Relaxed structures: amorphous SiO2/HfO2 with an oxide layer of 75% Ta and 25% Po

Each slab has the added oxide between SiO2 below and HfO2 above. Learned potentials melted, quenched and relaxed it. DFT then relaxed only its middle, for up to 12 steps.

A slab (Hf24O115Po2Si24Ta6), relaxed in r2SCAN:
171
Lattice="10.5 0 0 0 10.5 0 0 0 30" pbc="T T F"
O 4.413 2.258 5.414
O 3.94 5.146 5.464
O 2.058 3.404 5.603
O 4.41 7.723 5.719
O 5.436 10.142 5.806
O 2.868 0.084 5.875
Si 3.628 3.621 5.948
O 1.858 6.798 5.874
O 9.622 7.086 5.922
O 0.536 1.276 6.112
O 7.02 7.79 6.08
Si 4.308 0.776 6.163
Si 3.434 6.524 6.2
O 0.703 9.109 6.293
O 10.113 3.799 6.444
Si 5.616 8.594 6.37
Si 0.883 2.815 6.532
O 7.891 5.193 6.553
Si 0.564 7.515 6.55
Si 1.424 10.497 6.612
Si 8.194 6.815 6.674
Si 8.693 3.921 7.217
O 8.135 2.381 7.265
O 3.928 3.719 7.537
O 4.317 1.161 7.755
O 3.536 6.479 7.81
O 1.507 2.741 8.049
O 5.439 8.671 7.986
O 0.491 7.145 8.147
O 1.609 0.13 8.233
O 6.822 0.281 8.283
O 8.406 7.182 8.254
Si 7.302 1.797 8.549
Si 4.563 2.6 8.492
O 6.127 2.892 8.589
O 8.848 4.271 8.778
Si 1.221 1.483 9.036
Si 6.03 9.64 9.137
Si 9.74 7.282 9.193
O 10.199 1.617 9.403
Si 3.568 6.487 9.447
O 5.186 6.47 9.767
O 9.658 8.78 9.825
O 4.623 10.233 9.755
O 4.063 2.892 9.977
O 7.812 1.741 10.086
O 2.9 5.139 10.086
O 2.239 1.244 10.293
Si 8.889 4.687 10.319
O 9.748 6.09 10.325
O 2.806 7.627 10.365
O 6.787 9.062 10.442
Si 9.286 1.806 10.71
O 7.366 5.002 10.725
Si 3.582 0.391 10.784
Si 3.684 4.075 11.017
Si 6.025 5.84 11.009
O 9.457 3.388 11.193
Si 9.793 9.313 11.369
O 9.637 0.459 11.573
O 4.972 4.823 11.693
O 4.563 1.192 11.782
Si 2.275 8.353 11.757
O 0.686 8.652 11.79
O 2.973 9.79 11.766
O 6.464 7.001 12.036
Si 7.009 8.526 11.976
O 8.603 8.634 12.229
O 2.913 3.472 12.311
O 2.633 7.771 13.225
O 6.273 9.265 13.204
O 5.812 2.775 13.306
Po 3.945 2.094 13.453
O 1.198 9.956 14.428
Po 6.215 4.27 14.758
Si 6.027 9.108 14.818
Ta 2.55 8.76 14.963
O 4.394 9.265 14.98
O 8.235 5.161 15.085
O 10.321 2.244 15.301
O 7.602 2.734 15.255
O 4.443 3.362 15.388
O 0.474 4.824 15.461
O 6.609 7.744 15.472
O 6.742 10.389 15.521
O 2.591 1.495 15.823
O 2.12 7.112 15.787
Ta 9.356 3.756 15.886
Hf 0.65 0.561 16.075
O 9.697 7.43 16.098
O 9.255 0.036 16.642
Ta 0.591 6.314 16.561
Ta 7.456 1.223 16.67
Hf 7.857 6.774 16.731
O 2.07 9.593 16.701
O 6.177 5.027 16.889
Ta 3.738 2.366 16.957
O 5.748 1.86 17.053
O 2.602 3.786 17.277
O 9.413 5.232 17.34
O 8.713 2.802 17.46
O 8.018 8.23 18.162
O 0.578 0.738 18.404
O 3.458 0.977 18.353
O 1.126 6.123 18.415
O 7.617 0.56 18.501
O 0.517 8.603 18.575
O 3.93 8.631 18.604
O 4.07 5.85 18.72
O 7.446 5.901 18.714
Hf 9.341 9.736 18.704
Ta 5.716 4.827 18.805
Hf 2.314 9.675 18.778
O 4.449 3.323 19.015
O 0.45 3.643 18.991
Hf 2.339 4.512 19.135
Hf 8.993 4.317 19.174
O 7.028 3.441 19.425
Hf 0.534 1.923 20.127
Hf 4.105 7.402 20.137
Hf 7.577 1.643 20.213
Hf 3.918 1.69 20.203
Hf 0.589 7.245 20.184
Hf 7.563 7.341 20.197
O 5.892 8.279 20.416
O 9.294 8.353 20.399
O 9.32 0.421 20.495
O 9.226 2.862 20.539
O 2.33 2.975 20.462
O 2.247 8.344 20.455
O 2.281 0.455 20.582
O 5.743 0.887 20.638
O 5.802 5.669 20.582
O 9.373 5.753 20.551
O 2.224 5.806 20.696
O 0.537 1.661 22.293
O 4.038 1.659 22.29
O 7.538 1.659 22.291
O 0.537 6.912 22.3
O 4.036 6.91 22.295
O 7.542 6.908 22.298
O 0.539 4.386 22.492
O 4.038 4.385 22.491
O 7.541 4.383 22.49
O 0.54 9.634 22.49
O 4.04 9.633 22.487
O 7.543 9.632 22.49
Hf 2.29 0.248 22.775
Hf 5.792 0.246 22.775
Hf 9.291 0.248 22.777
Hf 2.289 5.5 22.783
Hf 5.79 5.497 22.781
Hf 9.29 5.5 22.784
Hf 0.538 2.912 23.878
Hf 4.039 2.909 23.876
Hf 7.54 2.909 23.877
Hf 0.539 8.164 23.883
Hf 4.04 8.162 23.879
Hf 7.542 8.162 23.881
O 2.291 1.617 24.246
O 5.789 1.617 24.244
O 9.287 1.616 24.249
O 5.787 6.869 24.25
O 2.288 4.058 24.306
O 5.789 4.058 24.304
O 9.289 4.057 24.306
O 2.295 6.868 24.255
O 9.287 6.867 24.258
O 2.289 9.31 24.303
O 5.791 9.31 24.302
O 9.292 9.309 24.306

A slab (Hf24O115Po2Si24Ta6), relaxed in r2SCAN:
171
Lattice="10.5 0 0 0 10.5 0 0 0 30" pbc="T T F"
O 0.461 9.756 5.328
O 0.655 1.933 5.433
O 9.621 7.134 5.523
O 3.019 0.403 5.76
O 9.746 4.379 5.827
Si 1.363 0.512 5.937
Si 9.87 8.713 6.021
O 8.379 9.39 6.011
Si 10.28 2.947 6.418
O 5.738 10.232 6.44
Si 9.252 5.818 6.471
Si 4.124 10.233 6.818
O 7.651 5.815 6.876
O 3.642 8.702 6.878
O 8.962 2.128 6.956
O 4.944 6.432 6.954
Si 7.14 9.61 7.068
O 2.16 6.698 7.417
O 0.056 8.493 7.474
O 1.25 0.537 7.553
Si 3.674 7.267 7.589
O 0.745 3.134 7.733
Si 6.43 6.566 7.669
O 6.796 8.162 7.732
O 10.139 5.967 7.827
Si 0.728 7.141 8.069
O 7.773 0.113 8.182
O 4.055 0.388 8.311
Si 8.644 1.46 8.408
Si 0.999 1.764 8.59
O 10.067 1.303 9.217
O 6.143 5.999 9.19
O 3.961 7.389 9.184
O 7.826 2.387 9.518
O 2.264 1.949 9.554
Si 3.569 0.986 9.696
O 0.8 7.186 9.67
Si 5.22 6.957 10.139
O 4.839 1.769 10.325
O 5.985 8.329 10.543
O 3.185 10.272 10.648
Si 7.787 2.891 11.067
O 7.003 4.304 11.207
Si 0.588 7.506 11.227
O 1.127 9.015 11.391
O 5.034 6.029 11.453
O 9.281 2.979 11.72
O 9.591 7.671 11.824
Si 5.27 1.45 11.855
Si 6.337 9.057 11.934
Si 2.569 9.462 11.892
O 7.869 9.538 12.036
O 6.797 1.991 12.053
O 1.325 6.371 12.095
O 5.403 10.369 12.173
Si 6.089 5.108 12.271
O 3.431 8.266 12.464
O 4.013 1.991 12.727
O 1.277 2.277 12.675
Si 9.091 8.833 12.855
Si 10.344 2.996 12.978
O 5.989 8.088 13.17
O 2.45 10.486 13.189
O 5.172 4.243 13.334
O 7.13 5.785 13.307
Si 2.572 1.606 13.41
O 0.149 4.509 13.453
O 10.064 9.917 13.516
Si 1.249 5.71 13.576
O 2.727 5.073 13.871
O 9.571 2.233 14.194
O 8.518 8.06 14.19
Po 4.277 9.097 14.398
Si 4.176 4.814 14.491
O 0.841 6.729 14.747
Ta 7.012 7.096 14.724
O 2.637 1.857 14.977
Po 7.661 2.858 15.028
O 5.016 0.483 15.227
O 7.789 0.854 15.239
O 4.921 6.137 15.195
Hf 9.797 0.136 15.399
O 6.077 8.607 15.6
O 3.105 8.37 15.842
O 4.103 3.915 15.864
O 7.766 6.102 16.053
Hf 4.071 1.807 16.407
Hf 1.345 7.704 16.443
O 0.747 9.618 16.453
O 10.488 1.521 16.616
O 6.174 2.296 16.599
O 8.605 3.571 16.594
Hf 6.614 10.336 16.684
O 8.673 9.714 16.821
O 2.507 5.972 17.054
Ta 4.429 5.67 17.229
O 9.746 7.213 17.329
O 6.058 4.683 17.591
O 2.663 1.147 17.696
Hf 8.853 5.316 17.659
O 4.978 0.178 17.762
O 6.949 8.624 17.915
Ta 0.821 0.712 18.073
O 4.898 7.225 18.096
Ta 6.479 3.024 18.498
O 1.463 7.757 18.529
Ta 8.855 8.457 18.489
O 7.412 1.296 18.569
O 4.583 2.505 18.748
O 0.133 4.95 18.705
O 3.75 4.968 18.929
O 7.809 6.514 19.003
O 10.03 9.967 19.027
O 0.525 2.169 19.107
O 8.149 3.911 19.124
Hf 1.897 5.857 19.133
Hf 3.857 0.516 19.46
Ta 5.94 8.086 19.516
O 2.03 10.165 19.599
O 7.517 9.22 20.086
O 4.684 9.26 20.055
O 9.721 7.782 20.159
O 5.935 3.964 20.279
Hf 0.996 8.611 20.351
Hf 7.691 0.663 20.459
Hf 0.03 3.558 20.47
Hf 3.861 3.553 20.485
O 1.949 4.316 20.562
Hf 7.499 5.231 20.625
O 2.947 1.829 20.769
O 2.164 7.039 20.835
O 5.889 1.306 20.858
O 6.031 6.758 20.881
O 9.267 1.836 20.967
O 9.362 5.006 21.166
O 0.634 8.39 22.547
O 4.131 8.389 22.549
O 7.634 8.391 22.548
O 0.631 3.138 22.554
O 4.128 3.139 22.551
O 7.63 3.14 22.552
O 0.63 0.611 22.748
O 4.13 0.612 22.744
O 7.633 0.614 22.746
O 0.628 5.862 22.748
O 4.131 5.862 22.747
O 7.629 5.862 22.746
Hf 2.38 1.726 23.035
Hf 5.881 1.727 23.033
Hf 9.382 1.727 23.037
Hf 2.38 6.976 23.032
Hf 5.88 6.978 23.033
Hf 9.378 6.976 23.034
Hf 0.629 4.39 24.138
Hf 4.13 4.39 24.136
Hf 7.628 4.39 24.136
Hf 0.631 9.638 24.135
Hf 4.13 9.64 24.134
Hf 7.631 9.641 24.134
O 2.381 3.094 24.508
O 5.88 3.094 24.506
O 9.382 3.095 24.509
O 2.38 8.344 24.503
O 5.883 8.346 24.504
O 9.381 8.345 24.505
O 2.381 0.285 24.561
O 5.88 0.286 24.558
O 9.38 0.287 24.563
O 2.38 5.536 24.559
O 5.88 5.536 24.561
O 9.377 5.536 24.562

A slab (Hf24O115Po2Si24Ta6), relaxed in r2SCAN:
171
Lattice="10.5 0 0 0 10.5 0 0 0 30" pbc="T T F"
O 3.448 8.718 5.332
O 0.634 7.739 5.487
O 6.03 9.548 5.462
O 8.596 8.468 5.82
O 4.009 0.845 5.928
Si 4.506 9.771 6.043
O 7.993 0.663 6.093
Si 2.166 7.961 6.058
O 9.42 3.087 6.212
Si 7.485 9.611 6.235
O 9.349 5.873 6.303
O 2.666 6.396 6.284
O 3.148 3.468 6.396
Si 9.773 7.464 6.376
O 10.472 0.589 6.478
Si 9.185 1.55 6.771
Si 3.411 1.947 6.991
Si 9.834 4.478 7.017
Si 2.521 4.906 6.992
O 0.948 4.583 7.166
O 1.863 9.152 7.172
Si 1.078 0.036 7.534
O 2.069 1.305 7.649
O 4.611 9.432 7.641
O 7.209 9.273 7.798
O 10.144 7.732 7.953
O 4.399 2.02 8.289
O 3.348 5.159 8.35
O 8.902 1.745 8.372
O 9.188 4.302 8.506
Si 5.838 8.989 8.596
O 0.243 10.16 8.873
O 5.655 7.423 8.984
Si 10.083 8.699 9.294
Si 9.298 2.925 9.371
Si 4.25 2.124 9.948
Si 3.19 4.96 9.949
O 8.567 8.673 9.887
O 6.112 9.77 9.99
O 0.192 2.597 10.113
O 7.089 5.553 10.068
O 3.27 3.382 10.266
Si 5.866 6.566 10.317
O 1.672 5.365 10.36
O 8.216 3.208 10.512
O 0.449 8.174 10.547
O 3.616 0.746 10.563
O 4.441 5.82 10.653
O 5.591 2.534 10.8
Si 7.32 9.069 10.844
Si 8.032 4.714 11.079
O 9.484 5.442 11.29
O 6.531 7.676 11.406
Si 0.615 5.304 11.616
Si 0.391 2.339 11.731
Si 2.812 0.304 11.928
O 7.898 10.042 11.936
O 1.558 1.296 12.005
O 2.334 9.225 11.953
Si 1.02 8.232 12.072
O 9.563 1.605 12.276
Si 6.099 3.007 12.292
O 0.707 3.835 12.325
O 7.046 4.389 12.344
O 1.128 6.617 12.438
Si 8.298 0.801 12.863
O 6.998 1.812 12.91
O 3.719 0.6 13.224
O 4.834 3.362 13.234
O 0.095 8.748 13.301
O 5.582 9.434 13.777
Po 6.154 7.5 14.102
O 8.049 8.069 14.239
O 8.439 0.291 14.365
Si 4.575 0 14.458
O 9.452 5.833 14.602
O 8.904 2.893 14.833
O 3.846 5.505 14.842
Ta 9.901 7.686 14.815
O 2.207 2.984 15.017
O 5.434 1.151 15.231
Po 4.466 3.481 15.246
O 1.266 6.979 15.2
O 6.922 5.867 15.313
Hf 7.489 1.557 15.561
Ta 8.499 4.511 15.604
O 3.607 9.848 15.581
O 6.667 3.443 15.655
Ta 2.622 6.18 16.145
O 5.489 7.833 16.102
O 9.815 8.26 16.534
Ta 1.376 2.847 16.673
O 10.064 4.19 16.761
O 0.235 1.418 16.898
O 2.02 4.777 17.131
O 4.804 5.092 17.248
Ta 6.502 6.469 17.15
O 8.049 1.234 17.372
O 3.036 2.241 17.439
O 3.091 7.469 17.414
Hf 3.934 9.225 17.391
O 7.938 5.141 17.457
O 7.633 7.799 17.708
O 2.665 10.288 18.435
O 0.374 6.65 18.639
O 5.293 10.262 18.582
Hf 9.53 1.419 18.664
O 0.536 3.06 18.728
Hf 9.741 4.823 18.745
Hf 9.426 8.136 18.714
O 5.585 2.95 18.809
O 5.695 6.503 18.944
O 10.262 9.996 18.878
Hf 3.955 1.434 19.065
Ta 4.559 4.749 19.139
O 8.581 3.328 19.463
O 8.618 6.223 19.741
O 3.337 3.348 19.783
O 3.183 5.795 19.792
O 7.851 0.997 20.052
O 7.907 8.661 20.082
Hf 1.421 9.988 20.218
Hf 6.871 2.774 20.321
Hf 1.528 6.774 20.348
O 2.586 8.42 20.333
Hf 6.46 10.042 20.289
O 2.622 1.148 20.54
Hf 1.485 2.93 20.467
Hf 6.913 6.891 20.474
O 0.434 4.793 20.719
O 5.805 4.767 20.726
O 5.374 1.299 20.826
O 0.126 1.375 20.761
O 0.078 8.28 20.787
O 5.501 8.338 20.906
O 1.367 3.072 22.476
O 6.616 3.062 22.477
O 1.369 6.561 22.471
O 6.618 6.565 22.474
O 1.369 10.064 22.475
O 6.619 10.058 22.476
O 4.091 3.062 22.669
O 9.339 3.067 22.667
O 4.093 6.562 22.667
O 9.342 6.564 22.663
O 4.093 10.061 22.667
O 9.344 10.067 22.669
Hf 5.208 1.311 22.96
Hf 10.457 1.318 22.959
Hf 5.208 4.813 22.959
Hf 10.46 4.816 22.957
Hf 5.211 8.311 22.96
Hf 10.46 8.313 22.954
Hf 2.623 3.063 24.058
Hf 7.873 3.064 24.06
Hf 2.624 6.561 24.055
Hf 7.876 6.562 24.057
Hf 2.624 10.06 24.057
Hf 7.874 10.062 24.058
O 1.33 1.319 24.429
O 6.58 1.313 24.43
O 1.331 4.819 24.432
O 6.583 4.816 24.43
O 1.332 8.313 24.426
O 6.583 8.314 24.433
O 3.77 1.31 24.482
O 9.021 1.315 24.485
O 3.773 4.812 24.483
O 9.024 4.814 24.483
O 3.773 8.311 24.483
O 9.024 8.312 24.479

A slab (Hf24O115Po2Si24Ta6), relaxed in r2SCAN:
171
Lattice="10.5 0 0 0 10.5 0 0 0 30" pbc="T T F"
O 6.463 9.793 5.438
O 0.962 0.732 5.491
O 8.982 10.395 5.498
O 3.79 0.089 5.719
O 9.45 2.54 5.739
O 8.366 7.775 5.675
O 7.145 3.904 5.818
O 9.337 5.275 6.048
Si 7.912 9.303 6.016
Si 9.97 1.032 6.099
O 4.889 5.607 6.122
O 4.597 8.189 6.166
Si 5.062 9.721 6.276
Si 2.286 0.317 6.355
O 4.737 3.018 6.362
Si 8.681 3.822 6.386
Si 5.747 4.28 6.553
Si 9.066 6.73 6.73
Si 4.341 6.861 7.027
O 0.046 7.358 7.06
O 1.889 9.407 7.067
O 2.49 1.681 7.229
O 2.732 6.909 7.372
Si 3.699 2.698 7.551
Si 1.471 7.931 7.624
O 9.979 0.842 7.715
O 7.829 9.237 7.65
O 5.452 10.163 7.815
O 8.748 3.639 8.006
O 8.011 6.479 7.99
O 3.157 4.156 8.091
O 6.177 4.528 8.104
O 5.326 6.929 8.336
O 0.675 4.201 8.73
Si 6.609 5.971 8.711
Si 6.807 9.943 8.705
O 4.516 2.015 8.77
O 7.694 0.743 9.17
Si 9.328 0.905 9.211
O 1.227 8.155 9.193
Si 9.722 3.84 9.341
Si 2.144 4.102 9.32
O 9.649 2.334 9.959
O 6.532 9.049 10.022
O 10.036 10.181 10.01
O 2.363 2.713 10.115
Si 3.85 2.068 10.262
O 2.584 5.283 10.263
O 6.541 5.748 10.296
Si 0.43 8.885 10.39
O 9.635 5.035 10.537
O 3.577 0.651 10.916
O 9.882 7.758 10.964
O 4.791 3.003 11.185
O 4.346 8.849 11.427
O 1.629 9.353 11.383
Si 10.174 6.263 11.546
Si 5.973 8.887 11.55
Si 5.751 6 11.681
Si 3.118 9.854 11.741
Si 2.634 5.552 11.846
O 4.143 6.188 11.929
O 1.253 6.408 11.964
O 6.393 7.414 12.164
O 6.582 10.032 12.491
Si 5.484 3.183 12.638
O 6.081 4.726 12.654
O 6.694 2.148 12.839
O 2.476 4.411 12.946
O 9.48 6.108 13.032
O 3.093 10.171 13.333
O 4.461 2.889 13.85
Ta 7.073 0.682 14.012
O 4.551 8.129 14.127
O 8.843 1.21 14.318
O 1.124 2.223 14.291
Si 3.979 9.563 14.531
Po 2.685 3.357 14.777
Ta 10.096 6.222 14.833
O 5.229 0.03 14.875
Po 5.298 6.404 14.924
O 7.605 9.361 14.865
O 1.074 7.336 14.963
O 8.172 3.905 15.187
O 0.248 4.544 15.289
Hf 9.842 2.647 15.355
O 6.573 1.822 15.574
O 8.728 6.962 15.848
O 3.525 6.342 15.899
O 3.071 9.395 15.897
O 3.373 1.628 16.023
O 5.614 4.677 16.282
Ta 7.755 8.659 16.517
O 6.105 7.254 16.603
Ta 7.085 3.423 16.7
Ta 2.118 7.546 16.714
Hf 5.222 0.818 16.893
O 0.636 1.878 16.919
Hf 2.062 0.471 17.04
O 9.289 9.637 17.025
O 8.852 2.742 17.243
O 6.449 9.77 17.334
O 0.79 6.426 17.392
O 1.159 9.118 17.387
O 6.143 2.163 17.911
Hf 5.293 5.85 18.115
O 3.301 7.432 18.287
O 3.582 0.607 18.355
O 7.036 4.653 18.369
O 3.913 4.571 18.585
O 8.745 7.88 18.664
Hf 10.25 2.385 18.786
Ta 10.035 9.546 18.822
O 8.968 0.742 18.89
O 9.689 4.365 19.013
O 0.987 0.42 19.134
Hf 10.267 6.281 19.175
O 1.579 2.8 19.619
O 6.165 6.792 19.614
O 0.681 8.172 19.724
O 1.414 5.8 20.127
Hf 2.747 0.955 20.191
Hf 7.925 4.189 20.207
Hf 2.863 4.298 20.198
Hf 2.635 7.665 20.235
Hf 7.538 0.927 20.333
Hf 7.475 8.034 20.329
O 6.502 9.748 20.294
O 6.678 2.679 20.427
O 9.184 2.549 20.692
O 8.822 6.147 20.712
O 3.361 9.548 20.685
O 9.122 9.545 20.675
O 3.822 2.532 20.785
O 3.817 6.118 20.81
O 2.597 0.833 22.388
O 7.85 0.838 22.374
O 2.598 4.322 22.395
O 7.85 4.334 22.374
O 2.6 7.82 22.388
O 7.852 7.832 22.372
O 5.121 0.834 22.572
O 10.375 0.835 22.584
O 5.123 4.332 22.577
O 10.376 4.333 22.587
O 5.124 7.831 22.568
O 10.378 7.835 22.579
Hf 4.003 2.582 22.874
Hf 9.259 2.585 22.866
Hf 4.005 6.08 22.873
Hf 9.261 6.085 22.862
Hf 4.007 9.581 22.865
Hf 9.262 9.584 22.863
Hf 1.343 0.83 23.975
Hf 6.591 0.835 23.957
Hf 1.341 4.329 23.979
Hf 6.594 4.335 23.959
Hf 1.342 7.83 23.973
Hf 6.594 7.834 23.954
O 7.881 2.588 24.331
O 2.633 6.079 24.347
O 7.882 6.088 24.326
O 2.634 9.576 24.336
O 7.881 9.585 24.324
O 0.19 2.582 24.403
O 2.634 2.575 24.352
O 5.442 2.584 24.393
O 0.19 6.085 24.399
O 5.443 6.088 24.393
O 0.191 9.582 24.4
O 5.443 9.584 24.387

A slab (Hf24O115Po2Si24Ta6), relaxed in r2SCAN:
171
Lattice="10.5 0 0 0 10.5 0 0 0 30" pbc="T T F"
O 3.967 4.629 5.298
O 3.258 1.998 5.534
O 1.226 3.705 5.59
O 4.621 7.228 5.631
Si 2.859 3.557 5.893
O 6.643 5.344 5.961
Si 5.016 5.669 6.045
O 9.304 4.615 6.342
O 6.356 9.007 6.296
O 9.648 1.973 6.362
O 8.404 7.239 6.399
O 3.869 9.921 6.35
O 8.76 9.915 6.523
Si 10.417 3.417 6.572
Si 4.815 8.59 6.565
Si 8.084 5.656 6.726
Si 3.644 0.997 6.78
Si 7.81 8.662 6.928
Si 8.967 0.831 7.311
O 5.014 1.647 7.369
O 2.965 3.715 7.505
O 4.716 5.544 7.623
O 2.458 1.23 7.923
O 7.546 1.38 7.869
O 0.539 3.223 8.091
O 4.599 8.04 8.095
O 2.336 6.853 8.279
O 8.011 5.58 8.355
Si 6.07 1.26 8.516
Si 2.073 2.758 8.457
Si 3.93 6.607 8.521
O 9.85 0.458 8.605
O 7.625 8.585 8.561
O 5.637 10.237 8.885
O 10.43 6.488 9.079
O 0.984 8.976 9.17
Si 1.229 7.397 9.329
Si 8.96 5.942 9.652
Si 6.587 9.226 9.675
O 6.082 2.168 9.832
Si 0.147 10.187 9.785
O 2.61 2.946 9.933
O 4.155 6.179 10.075
O 1.032 0.719 10.645
O 7.939 6.869 10.607
O 7.524 10.156 10.622
O 9.41 4.792 10.712
O 1.839 7.096 10.798
O 5.496 8.669 10.783
O 9.845 9.346 10.936
Si 3.064 6.17 11.27
Si 5.92 2.124 11.447
Si 3.133 3.161 11.444
O 3.175 10.01 11.48
O 4.719 3.173 11.698
O 2.694 4.68 11.759
Si 4.725 9.729 11.815
Si 8.536 9.705 11.776
O 5.441 0.653 11.94
Si 1.952 0.492 11.992
Si 7.617 6.928 12.223
O 2.485 1.997 12.345
O 7.226 2.5 12.278
Si 9.705 4.925 12.335
O 0.591 5.638 12.677
O 3.534 6.785 12.71
O 8.056 8.437 12.659
O 6.118 6.693 12.782
O 8.794 0.334 12.874
O 9.573 3.499 13.033
O 8.516 5.847 12.963
O 1.21 10.383 13.25
O 4.879 8.997 13.262
Si 4.851 7.396 13.486
Ta 8.536 2.036 13.681
Hf 1.827 5.92 14.202
O 1.482 7.91 14.264
Po 0.053 9.225 14.595
O 10.155 1.687 14.766
O 3.188 4.471 14.781
O 4.571 7.111 15.038
O 7.402 1.824 15.083
O 0.296 5.28 15.236
O 2.476 1.786 15.769
O 9.828 7.803 16.142
Ta 3.345 3.404 16.283
Ta 0.563 1.844 16.405
O 2.175 6.555 16.389
O 0.437 10.301 16.364
Po 6.217 0.437 16.57
O 5.117 2.827 16.704
Ta 3.715 7.709 16.707
Ta 0.157 6.236 16.828
O 2.605 9.129 16.756
O 1.44 3.568 17.003
O 5.254 8.986 17.032
O 7.913 10.005 17.113
O 9.457 2.612 17.165
O 9.093 5.268 17.301
O 3.635 4.622 17.906
Hf 1.293 9.656 18.233
O 1.064 1.217 18.294
O 5.519 0.57 18.511
Ta 8.671 3.823 18.478
O 6.905 4.837 18.505
O 0.12 7.859 18.507
O 0.874 5.549 18.563
O 3.96 7.376 18.563
Hf 8.665 8.76 18.616
O 7.224 2.441 18.671
Hf 5.303 3.542 18.746
O 6.997 7.539 18.677
O 3.485 2.401 18.814
Hf 1.845 3.664 19.047
Hf 5.475 8.948 19.213
O 10.373 3.243 19.405
O 2.849 9.91 19.417
O 10.048 10.105 19.429
O 7.409 9.751 19.772
O 8.847 5.088 20.071
Hf 7.032 6.132 20.124
Hf 10.477 1.381 20.221
O 5.161 5.061 20.212
Hf 0.147 6.473 20.222
Hf 3.647 1.01 20.261
Hf 6.881 1.089 20.259
Hf 3.54 6.291 20.304
O 5.312 2.406 20.632
O 2.126 4.912 20.562
O 8.886 7.575 20.565
O 1.835 2.104 20.733
O 1.821 7.525 20.733
O 5.316 7.563 20.744
O 8.677 1.991 20.776
O 5.201 10.288 20.752
O 0.05 1.135 22.373
O 3.555 1.136 22.378
O 7.052 1.137 22.376
O 0.053 6.385 22.373
O 3.555 6.386 22.376
O 7.048 6.386 22.378
O 0.054 3.661 22.568
O 3.556 3.663 22.569
O 7.049 3.663 22.57
O 0.053 8.912 22.568
O 3.555 8.912 22.569
O 7.051 8.914 22.568
Hf 1.805 2.547 22.856
Hf 5.303 2.545 22.86
Hf 8.802 2.547 22.858
Hf 1.803 7.798 22.855
Hf 5.303 7.795 22.859
Hf 8.802 7.798 22.857
Hf 0.054 5.132 23.957
Hf 3.555 5.132 23.96
Hf 7.052 5.131 23.962
Hf 0.054 10.385 23.958
Hf 3.555 10.382 23.96
Hf 7.054 10.383 23.96
O 1.799 1.178 24.33
O 5.307 1.176 24.336
O 8.805 1.177 24.333
O 1.8 6.426 24.326
O 5.303 6.425 24.334
O 8.805 6.424 24.327
O 1.806 3.984 24.383
O 5.301 3.982 24.391
O 8.802 3.983 24.384
O 1.806 9.237 24.381
O 5.304 9.233 24.387
O 8.802 9.235 24.384
